Relaxed crystal structures

MgC2O4 (P21/c), relaxed in r2SCAN:
{"group": "P2_1/c", "cell": {"a": 5.378, "b": 5.023, "c": 6.034, "beta": 119.96}, "sites": [["Mg", "2a", 0, 0, 0], ["C", "4e", 0.4555, 0.1217, 0.9103], ["O", "4e", 0.2008, 0.2058, 0.8195], ["O", "4e", 0.3573, 0.7177, 0.6305]]}

Mg2SiO4 (Pmma), relaxed in r2SCAN:
{"group": "Pmma", "cell": {"a": 5.683, "b": 2.886, "c": 8.447}, "sites": [["Mg", "2b", 0, 0.5, 0], ["Mg", "2e", 0.25, 0, 0.7322], ["Si", "2f", 0.25, 0.5, 0.3646], ["O", "2e", 0.25, 0, 0.4716], ["O", "2e", 0.25, 0, 0.9701], ["O", "4j", 0.0069, 0.5, 0.2677]]}

Ca2SiO4 (P-3m1), relaxed in r2SCAN:
{"group": "P-3m1", "cell": {"a": 5.562, "c": 6.759}, "sites": [["Ca", "1a", 0, 0, 0], ["Ca", "1b", 0, 0, 0.5], ["Ca", "2d", "1/3", "2/3", 0.8461], ["Si", "2d", "1/3", "2/3", 0.3027], ["O", "2d", "1/3", "2/3", 0.5377], ["O", "6i", 0.1775, 0.8225, 0.2072]]}

Mg2SiO4 (Fddd), relaxed in r2SCAN:
{"group": "Fddd", "origin": 2, "cell": {"a": 5.827, "b": 10.772, "c": 9.288}, "sites": [["Si", "8a", 0.125, 0.125, 0.125], ["Mg", "16g", 0.125, 0.125, 0.4319], ["O", "32h", 0.9665, 0.0468, 0.2378]]}

Mg2CO4 (Fd-3m), relaxed in r2SCAN:
{"group": "Fd-3m", "origin": 2, "cell": {"a": 7.672}, "sites": [["C", "8a", 0.125, 0.125, 0.125], ["Mg", "16d", 0.5, 0.5, 0.5], ["O", "32e", 0.2332, 0.2332, 0.2332]]}
